Relaxed crystal structures

Cs2V2Br5F (Amm2), relaxed in r2SCAN+U:
{"group": "Amm2", "cell": {"a": 6.21, "b": 7.655, "c": 13.147}, "sites": [["Cs", "2a", 0, 0, 0.338], ["Cs", "2b", 0.5, 0, 0.6613], ["V", "4c", 0.2426, 0, 1.0015], ["F", "2a", 0, 0, 0.8952], ["Br", "4d", 0, 0.246, 0.0877], ["Br", "2b", 0.5, 0, 0.1615], ["Br", "4e", 0.5, 0.2351, 0.913]]}

Cs2V2HBr5 (Amm2), relaxed in r2SCAN+U:
{"group": "Amm2", "cell": {"a": 6.124, "b": 7.704, "c": 13.106}, "sites": [["Cs", "2a", 0, 0, 0.338], ["Cs", "2b", 0.5, 0, 0.6577], ["V", "4c", 0.2321, 0, -0.0019], ["H", "2a", 0, 0, 0.905], ["Br", "4d", 0, 0.2468, 0.0889], ["Br", "2b", 0.5, 0, 0.1574], ["Br", "4e", 0.5, 0.2318, 0.9099]]}

Cs2TiVBr6 (P-3m1), relaxed in r2SCAN+U:
{"group": "P-3m1", "cell": {"a": 7.67, "c": 6.538}, "sites": [["Cs", "2d", "1/3", "2/3", 0.2479], ["V", "1a", 0, 0, 0], ["Ti", "1b", 0, 0, 0.5], ["Br", "6i", 0.8392, 0.6784, 0.2432]]}

Cs2V2HBr5 (Ama2), relaxed in r2SCAN+U:
{"group": "Ama2", "cell": {"a": 12.22, "b": 7.691, "c": 13.257}, "sites": [["Cs", "4a", 0, 0, 0.337], ["Cs", "4b", 0.25, 0.9738, 0.6895], ["V", "8c", 0.1335, 0.9731, 0.0093], ["H", "4b", 0.25, 0.102, 0.9611], ["Br", "4b", 0.25, 0.9498, 0.1782], ["Br", "4b", 0.25, 0.7077, 0.9367], ["Br", "4a", 0, 0, 0.8486], ["Br", "8c", 0.0214, 0.24, 0.0817]]}

Cs2V2HBr5 (Amm2), relaxed in r2SCAN+U:
{"group": "Amm2", "cell": {"a": 12.335, "b": 7.618, "c": 13.259}, "sites": [["Cs", "2a", 0, 0, 0.3301], ["Cs", "4c", 0.257, 0, 0.6575], ["Cs", "2b", 0.5, 0, 0.328], ["V", "4c", 0.1058, 0, 0.9743], ["V", "4c", 0.3678, 0, -0.0066], ["Br", "2a", 0, 0, 0.797], ["H", "4d", 0, 0.1577, 0.0135], ["Br", "4c", 0.2253, 0, 0.1442], ["Br", "8f", 0.246, 0.2453, 0.9098], ["Br", "2b", 0.5, 0, 0.8354], ["Br", "4e", 0.5, 0.2367, 0.0765]]}

CsVMoBr6 (P3m1), relaxed in r2SCAN+U:
{"group": "P3m1", "cell": {"a": 7.683, "c": 6.428}, "sites": [["Cs", "1b", "1/3", "2/3", 0.25], ["V", "1a", 0, 0, -0.0088], ["Mo", "1a", 0, 0, 0.4953], ["Br", "3d", 0.8435, 0.1565, 0.2454], ["Br", "3d", 0.1578, 0.8422, 0.7407]]}

Cs2V2HBr5 (Ama2), relaxed in r2SCAN:
{"group": "Ama2", "cell": {"a": 12.072, "b": 7.704, "c": 13.242}, "sites": [["Cs", "4a", 0, 0, 0.337], ["Cs", "4b", 0.25, 0.9767, 0.6881], ["V", "8c", 0.1343, 0.9744, 0.0088], ["H", "4b", 0.25, 0.104, 0.9607], ["Br", "4b", 0.25, 0.9512, 0.1772], ["Br", "4b", 0.25, 0.7112, 0.9358], ["Br", "4a", 0, 0, 0.8489], ["Br", "8c", 0.0212, 0.239, 0.0809]]}
